Relaxed structures from a DFT study of As on P's site at the In core of the 90° Shockley partial in InP (F-43m)

They can include metastable forms and reference structures, such as a clean host or a free molecule. Learned potentials proposed many of the starting structures, and made any amorphous part.

The defect in the dipole's cell (AsIn288P287, charge +3, net moment 1 μB), relaxed in r2SCAN:
576
Lattice="20.4103 -20.5032 0.021 22.9027 20.5032 -0.0398 0 0 16.707" pbc="T T T"
P 11.422 -10.688 0.021
P 21.137 -7.262 0.007
P 28.304 -7.258 0.005
In 8.951 -6.413 0.01
In 23.546 -6.396 0.005
In 30.703 -6.421 0.027
P 30.781 -3.858 0.011
P 37.695 -3.924 -0.003
P 8.863 -3.842 0.016
P 16.485 -3.843 0.003
P 23.691 -3.837 0.002
In 18.934 -2.987 0.007
In 26.098 -2.958 -0.006
P 3.586 -0.447 0.002
P 19.316 -0.446 0.005
In 8.201 0.506 0.024
P 36.884 2.933 -0.012
P 22.062 2.986 -0.003
P 15.02 3.115 0.008
In 17.402 3.916 0.011
In 24.485 3.861 -0.009
In 10.301 3.983 -0.007
P 31.883 6.349 0.036
P 24.595 6.416 -0.004
P 17.446 6.453 0.014
In 34.308 7.231 -0.01
In 12.676 7.293 -0.007
In 19.843 7.289 0.002
In 27.017 7.255 -0.001
P 12.655 9.822 -0.005
P 19.844 9.837 0.006
P 27.051 9.819 -0.009
In 15.053 10.648 0.04
In 22.24 10.693 -0.009
In 29.471 10.661 0.002
P 29.439 13.232 -0.022
P 22.185 13.251 -0.018
In 17.396 14.034 -0.003
In 24.587 14.096 -0.027
In 31.866 3.771 0.111
P 15.009 13.191 0.092
In 14.557 0.609 0.22
In 33.184 -3.082 0.289
P 33.934 -0.612 0.899
In 12.063 0.635 1.507
P 36.009 -0.628 1.735
In 12.675 -6.326 2.043
P 12.755 -3.732 1.961
P 30.043 -0.497 2.008
In 25.374 0.445 1.995
In 40.863 0.449 2.019
P 11.45 3.069 2.034
In 6.748 3.921 2.039
In 9.063 7.321 2.049
In 23.223 17.509 2.04
P 22.871 20.06 2.01
P 17.635 -17.507 2.078
In 20.039 -16.645 2.08
P 19.917 -14.094 2.084
P 27.091 -14.047 2.074
In 15.029 -13.272 2.093
In 22.316 -13.233 2.083
P 15.038 -10.69 2.091
P 22.288 -10.681 2.086
P 29.451 -10.653 2.087
In 31.863 -9.876 2.097
In 10.215 -9.793 2.11
In 17.464 -9.828 2.094
In 24.683 -9.814 2.088
P 17.517 -7.259 2.102
P 24.721 -7.263 2.09
P 31.846 -7.345 2.098
P 10.235 -7.2 2.095
In 19.945 -6.406 2.096
In 27.119 -6.414 2.088
P 27.224 -3.859 2.08
P 5.221 -3.832 2.093
P 20.096 -3.845 2.105
In 36.514 -3.139 2.1
In 7.642 -2.963 2.125
In 22.523 -2.969 2.087
In 29.62 -3.036 2.096
In 15.286 -2.947 2.073
P 22.925 -0.428 2.063
In 4.764 0.442 2.094
In 18.249 0.433 2.131
P 4.403 2.982 2.06
P 18.505 2.983 2.1
P 25.703 2.99 2.066
In 35.546 3.711 2.075
In 28.16 3.818 2.073
In 20.905 3.856 2.093
In 13.815 3.983 2.061
P 35.511 6.308 2.065
P 21.004 6.411 2.092
P 28.24 6.385 2.08
P 13.853 6.503 2.095
In 30.675 7.223 2.128
In 16.265 7.285 2.103
In 23.407 7.277 2.087
P 16.252 9.824 2.122
P 23.436 9.836 2.082
P 30.705 9.808 2.091
In 18.645 10.672 2.097
In 25.846 10.686 2.078
P 18.589 13.221 2.094
P 25.81 13.251 2.065
In 20.975 14.087 2.073
In 28.224 14.102 2.069
P 20.84 16.644 2.052
In 34.227 -6.527 2.227
P 7.232 -0.405 2.174
P 15.855 -0.444 2.154
P 33.035 2.879 2.248
P 34.165 -3.992 2.412
In 32.348 0.414 2.649
P 12.209 -0.418 3.89
P 39.573 -0.437 4.034
In 28.819 0.426 4.04
In 37.087 0.426 3.98
In 11.604 -2.925 4.104
P 3.547 -0.459 4.132
P 26.43 -0.439 4.135
In 1.134 0.438 4.128
P 14.919 2.986 4.134
P 36.857 2.967 4.142
P 7.924 3.13 4.141
In 39.292 3.839 4.12
In 10.307 3.991 4.115
P 10.267 6.513 4.132
P 24.438 16.642 4.131
In 19.637 17.527 4.126
P 21.234 -17.518 4.168
In 23.62 -16.644 4.168
P 16.279 -14.104 4.174
P 23.508 -14.098 4.173
In 18.697 -13.246 4.172
In 25.892 -13.228 4.172
P 11.424 -10.695 4.189
P 18.679 -10.687 4.176
P 25.855 -10.686 4.177
In 13.835 -9.784 4.172
In 21.09 -9.829 4.176
In 28.246 -9.847 4.177
P 21.139 -7.271 4.179
P 28.247 -7.314 4.18
P 13.864 -7.195 4.159
In 30.661 -6.58 4.192
In 16.315 -6.378 4.188
In 23.545 -6.402 4.177
In 9.024 -6.291 4.182
P 30.639 -4.061 4.169
P 37.704 -3.9 4.201
P 16.431 -3.809 4.201
P 23.684 -3.847 4.174
P 9.053 -3.672 4.176
In 3.933 -3.009 4.168
In 18.903 -2.972 4.188
In 26.09 -2.985 4.167
P 19.339 -0.437 4.247
In 14.665 0.429 4.223
In 21.779 0.437 4.184
P 29.353 2.943 4.184
P 22.083 2.985 4.174
In 17.323 3.843 4.177
In 24.504 3.854 4.159
P 31.879 6.342 4.24
P 17.41 6.396 4.19
P 24.613 6.415 4.167
In 34.31 7.219 4.158
In 12.669 7.32 4.181
In 19.81 7.254 4.179
In 27.033 7.269 4.165
P 12.646 9.849 4.182
P 19.829 9.808 4.18
P 27.076 9.84 4.162
In 15.059 10.631 4.217
In 22.225 10.675 4.171
In 29.498 10.707 4.17
P 22.174 13.232 4.161
P 29.503 13.294 4.15
In 17.397 14.05 4.188
In 24.574 14.083 4.151
In 8.271 0.623 4.279
In 31.849 3.763 4.331
P 15.028 13.165 4.268
In 32.924 -3.118 4.492
P 32.247 -0.632 5.129
In 10.966 0.637 5.806
P 30.168 -0.63 5.951
P 36.128 -0.5 6.129
In 40.809 0.435 6.127
P 5.204 -3.857 6.245
In 29.581 -3.122 6.243
In 7.62 -2.98 6.23
P 7.053 -0.456 6.24
In 4.652 0.445 6.222
P 4.395 2.992 6.235
P 11.435 3.092 6.2
In 28.126 3.847 6.246
In 6.751 3.916 6.25
In 13.857 3.889 6.242
P 35.561 6.395 6.247
In 9.065 7.315 6.226
In 25.844 10.671 6.249
P 25.802 13.235 6.237
In 20.97 14.09 6.244
In 28.215 14.082 6.231
P 20.829 16.649 6.217
In 23.212 17.513 6.211
P 22.842 20.064 6.156
P 17.605 -17.516 6.252
In 20.017 -16.655 6.253
P 19.904 -14.101 6.264
P 27.091 -14.051 6.267
In 15.072 -13.227 6.265
In 22.306 -13.241 6.262
P 15.054 -10.657 6.259
P 22.278 -10.688 6.268
P 29.452 -10.655 6.265
In 31.858 -9.855 6.294
In 10.217 -9.798 6.274
In 17.48 -9.819 6.264
In 24.675 -9.823 6.266
P 17.53 -7.257 6.262
P 24.707 -7.274 6.27
P 31.846 -7.322 6.304
P 10.233 -7.205 6.267
In 19.955 -6.406 6.267
In 27.108 -6.443 6.274
In 12.669 -6.324 6.266
P 27.188 -3.893 6.268
P 20.104 -3.85 6.265
P 12.735 -3.726 6.271
In 22.529 -2.977 6.264
In 36.507 -3.046 6.274
In 15.247 -2.927 6.306
P 22.928 -0.437 6.275
In 18.106 0.435 6.317
In 25.342 0.458 6.253
P 18.482 2.976 6.266
P 25.683 3 6.259
In 20.895 3.843 6.257
In 35.642 3.836 6.273
P 13.839 6.432 6.251
P 20.999 6.401 6.264
P 28.23 6.407 6.262
In 30.662 7.249 6.304
In 16.242 7.262 6.279
In 23.405 7.264 6.254
P 16.243 9.804 6.303
P 23.433 9.824 6.256
P 30.7 9.824 6.265
In 18.639 10.652 6.268
P 18.592 13.201 6.266
In 34.239 -6.518 6.371
P 15.626 -0.383 6.424
P 33.222 2.937 6.428
P 34.19 -3.978 6.487
In 33.846 0.462 6.818
P 10.523 -0.466 8.075
In 29.121 0.434 8.193
In 37.365 0.402 8.163
P 21.226 -17.52 8.341
In 23.611 -16.643 8.34
P 23.515 -14.093 8.349
In 25.894 -13.195 8.346
P 13.889 -7.226 8.338
P 8.859 -3.847 8.327
In 3.942 -3.013 8.33
In 11.278 -2.951 8.267
In 26.098 -2.958 8.349
P 3.525 -0.463 8.314
P 39.755 -0.454 8.268
P 26.63 -0.431 8.266
In 1.09 0.43 8.305
In 21.738 0.44 8.344
In 8.167 0.471 8.314
P 36.883 2.932 8.341
P 7.944 3.016 8.312
P 29.389 2.973 8.312
In 24.484 3.86 8.345
In 39.293 3.852 8.317
In 10.286 3.97 8.285
P 24.594 6.414 8.35
P 10.259 6.492 8.309
In 34.309 7.231 8.339
In 12.669 7.285 8.334
P 12.652 9.815 8.345
P 27.05 9.816 8.344
In 22.236 10.688 8.343
P 22.178 13.245 8.334
P 29.437 13.227 8.328
In 17.395 14.032 8.35
In 24.58 14.088 8.324
P 24.44 16.648 8.3
In 19.639 17.493 8.315
P 16.282 -14.093 8.357
In 18.698 -13.237 8.355
P 11.423 -10.687 8.365
P 18.676 -10.677 8.358
P 25.878 -10.653 8.354
In 13.841 -9.805 8.353
In 21.088 -9.821 8.356
In 28.279 -9.81 8.357
P 21.137 -7.262 8.361
P 28.304 -7.261 8.363
In 8.95 -6.415 8.354
In 16.335 -6.404 8.355
In 23.545 -6.396 8.359
In 30.703 -6.421 8.381
P 30.781 -3.859 8.366
P 37.694 -3.926 8.351
P 16.483 -3.845 8.35
P 23.691 -3.837 8.356
In 18.932 -2.988 8.359
P 19.317 -0.448 8.371
P 22.062 2.985 8.352
P 15.012 3.104 8.35
In 17.395 3.91 8.358
P 31.884 6.35 8.388
P 17.441 6.447 8.366
In 19.837 7.285 8.353
In 27.017 7.253 8.352
P 19.84 9.833 8.359
In 15.05 10.645 8.39
In 29.47 10.658 8.355
P 15.007 13.187 8.445
In 31.867 3.771 8.464
In 33.185 -3.082 8.643
In 14.572 0.596 8.567
P 33.936 -0.613 9.253
In 12.049 0.666 9.767
P 36.01 -0.629 10.09
P 12.756 -3.7 10.302
In 25.374 0.444 10.349
P 11.456 3.086 10.339
P 17.632 -17.509 10.433
In 20.036 -16.646 10.434
P 19.915 -14.094 10.439
P 27.09 -14.054 10.428
In 15.029 -13.272 10.446
In 22.314 -13.233 10.436
P 15.037 -10.69 10.444
P 22.287 -10.681 10.441
P 29.453 -10.674 10.444
In 31.862 -9.882 10.448
In 17.463 -9.828 10.448
In 24.682 -9.814 10.442
P 24.72 -7.264 10.444
P 10.24 -7.212 10.434
In 27.119 -6.415 10.444
In 12.669 -6.304 10.397
P 5.182 -3.857 10.434
P 27.224 -3.86 10.434
In 7.599 -3.016 10.418
In 15.291 -2.952 10.42
In 22.522 -2.97 10.441
In 29.62 -3.036 10.45
P 7.107 -0.465 10.409
P 30.044 -0.497 10.361
P 22.927 -0.429 10.42
In 4.652 0.44 10.396
In 40.859 0.447 10.378
P 4.394 2.987 10.41
P 25.702 2.989 10.42
In 35.546 3.712 10.429
In 28.16 3.816 10.426
In 6.745 3.917 10.362
In 20.9 3.853 10.446
In 13.824 3.991 10.401
P 35.51 6.309 10.417
P 20.999 6.408 10.444
P 28.24 6.383 10.434
P 13.85 6.509 10.441
In 9.071 7.297 10.403
In 23.403 7.272 10.44
P 23.429 9.83 10.435
P 30.705 9.805 10.443
In 18.644 10.671 10.45
In 25.84 10.676 10.431
P 18.587 13.22 10.448
P 25.798 13.239 10.417
In 20.973 14.086 10.427
In 28.212 14.079 10.417
P 20.839 16.643 10.405
In 23.222 17.507 10.391
P 22.867 20.059 10.373
In 10.219 -9.802 10.456
P 31.845 -7.351 10.451
P 17.517 -7.26 10.456
In 19.945 -6.407 10.45
P 20.095 -3.846 10.458
In 36.514 -3.141 10.454
P 15.842 -0.447 10.521
In 18.24 0.433 10.493
P 18.497 2.983 10.451
In 30.675 7.221 10.481
In 16.263 7.287 10.454
P 16.25 9.824 10.474
In 34.226 -6.53 10.58
P 33.035 2.879 10.602
P 34.165 -3.995 10.766
In 32.349 0.413 11.003
P 12.083 -0.333 12.264
In 37.089 0.426 12.337
P 39.576 -0.437 12.396
In 28.821 0.426 12.393
In 10.357 3.932 12.445
P 21.234 -17.52 12.523
In 23.616 -16.642 12.523
P 16.279 -14.106 12.528
P 23.506 -14.098 12.527
In 18.696 -13.247 12.526
In 25.89 -13.23 12.524
P 11.422 -10.696 12.542
P 18.678 -10.687 12.53
P 25.856 -10.688 12.53
In 28.25 -9.855 12.529
In 13.833 -9.783 12.523
In 21.089 -9.829 12.53
P 21.139 -7.272 12.533
P 28.248 -7.321 12.533
P 13.864 -7.19 12.506
In 30.661 -6.583 12.545
In 9.023 -6.359 12.534
In 16.316 -6.376 12.542
In 23.544 -6.403 12.53
P 30.639 -4.064 12.522
P 23.683 -3.848 12.527
As 9.066 -3.675 12.523
In 3.931 -3.011 12.521
In 18.904 -2.973 12.542
In 26.088 -2.984 12.52
In 11.667 -2.873 12.465
P 3.554 -0.457 12.503
P 26.432 -0.439 12.489
In 1.133 0.434 12.493
In 21.776 0.436 12.539
In 7.813 0.662 12.5
P 29.353 2.943 12.538
P 14.908 2.998 12.487
P 22.079 2.984 12.527
P 36.856 2.968 12.497
P 7.935 3.14 12.494
In 17.322 3.845 12.529
In 39.292 3.838 12.475
In 24.501 3.851 12.512
P 17.408 6.398 12.542
P 24.609 6.412 12.52
P 10.265 6.463 12.491
In 34.31 7.218 12.512
In 12.661 7.31 12.529
In 19.81 7.254 12.532
In 27.03 7.263 12.519
P 12.641 9.84 12.535
P 19.828 9.808 12.533
P 27.069 9.832 12.515
In 22.225 10.674 12.524
In 29.49 10.692 12.524
P 22.173 13.232 12.514
P 29.489 13.276 12.503
In 17.396 14.048 12.542
In 24.573 14.081 12.505
P 24.436 16.641 12.485
In 19.639 17.526 12.481
P 37.705 -3.901 12.556
P 16.432 -3.808 12.555
P 19.334 -0.437 12.605
In 14.619 0.443 12.556
P 31.879 6.342 12.594
In 15.055 10.626 12.57
P 15.026 13.161 12.621
In 31.849 3.763 12.685
In 32.924 -3.119 12.845
P 32.247 -0.633 13.482
P 30.168 -0.63 14.304
In 11.381 0.654 14.447
P 36.126 -0.501 14.483
In 40.818 0.435 14.488
P 22.856 20.067 14.528
P 17.608 -17.517 14.607
In 20.02 -16.656 14.61
P 19.904 -14.102 14.618
P 27.093 -14.047 14.619
In 15.071 -13.227 14.617
In 22.306 -13.242 14.619
P 15.053 -10.658 14.608
P 22.278 -10.689 14.622
P 29.455 -10.666 14.617
In 31.859 -9.857 14.648
In 10.22 -9.807 14.635
In 17.479 -9.819 14.617
In 24.674 -9.824 14.618
P 17.53 -7.258 14.616
P 24.707 -7.274 14.622
P 10.237 -7.217 14.633
In 19.955 -6.407 14.621
In 27.107 -6.443 14.624
In 12.671 -6.329 14.614
P 5.193 -3.853 14.609
P 20.103 -3.85 14.619
P 27.187 -3.893 14.62
P 12.755 -3.726 14.629
In 29.581 -3.123 14.595
In 7.605 -2.996 14.631
In 22.528 -2.978 14.618
In 36.507 -3.047 14.627
P 7.123 -0.44 14.624
P 22.93 -0.438 14.627
In 4.668 0.444 14.599
In 25.343 0.458 14.606
P 4.403 2.991 14.588
P 18.478 2.979 14.619
P 25.682 3 14.612
P 11.463 3.141 14.592
In 20.893 3.843 14.61
In 28.125 3.847 14.599
In 35.641 3.837 14.627
In 6.751 3.926 14.625
In 13.898 3.931 14.607
P 20.998 6.402 14.617
P 28.229 6.406 14.616
P 35.56 6.396 14.602
P 13.847 6.462 14.608
In 9.074 7.302 14.581
In 16.254 7.275 14.633
In 23.405 7.265 14.607
P 23.433 9.825 14.609
P 30.7 9.822 14.62
In 18.644 10.658 14.622
In 25.844 10.672 14.603
P 18.595 13.206 14.62
P 25.803 13.238 14.591
In 20.974 14.094 14.599
In 28.218 14.081 14.588
P 20.835 16.652 14.573
In 23.22 17.516 14.57
P 31.846 -7.324 14.657
In 34.239 -6.519 14.724
In 15.261 -2.921 14.666
In 18.088 0.44 14.666
In 30.661 7.247 14.659
P 16.247 9.815 14.657
P 34.191 -3.979 14.84
P 15.595 -0.367 14.763
P 33.221 2.937 14.782
In 33.845 0.463 15.172
P 10.543 -0.499 16.508
In 29.121 0.434 16.547
In 37.364 0.403 16.515
In 11.296 -2.997 16.634
P 39.753 -0.454 16.621
P 26.63 -0.431 16.619
P 21.235 -17.521 16.695
In 23.621 -16.647 16.702
P 16.282 -14.093 16.709
P 23.518 -14.095 16.703
In 18.698 -13.237 16.709
In 25.894 -13.193 16.703
P 18.676 -10.677 16.71
P 25.878 -10.651 16.705
In 13.843 -9.811 16.705
In 21.088 -9.821 16.71
In 28.278 -9.807 16.704
P 13.892 -7.232 16.685
In 16.335 -6.403 16.707
In 3.955 -3.002 16.706
In 1.132 0.431 16.669
In 21.738 0.441 16.692
P 7.955 3.041 16.679
P 29.388 2.973 16.665
In 39.294 3.852 16.67
P 10.266 6.501 16.673
P 24.453 16.657 16.66
In 19.64 17.494 16.669
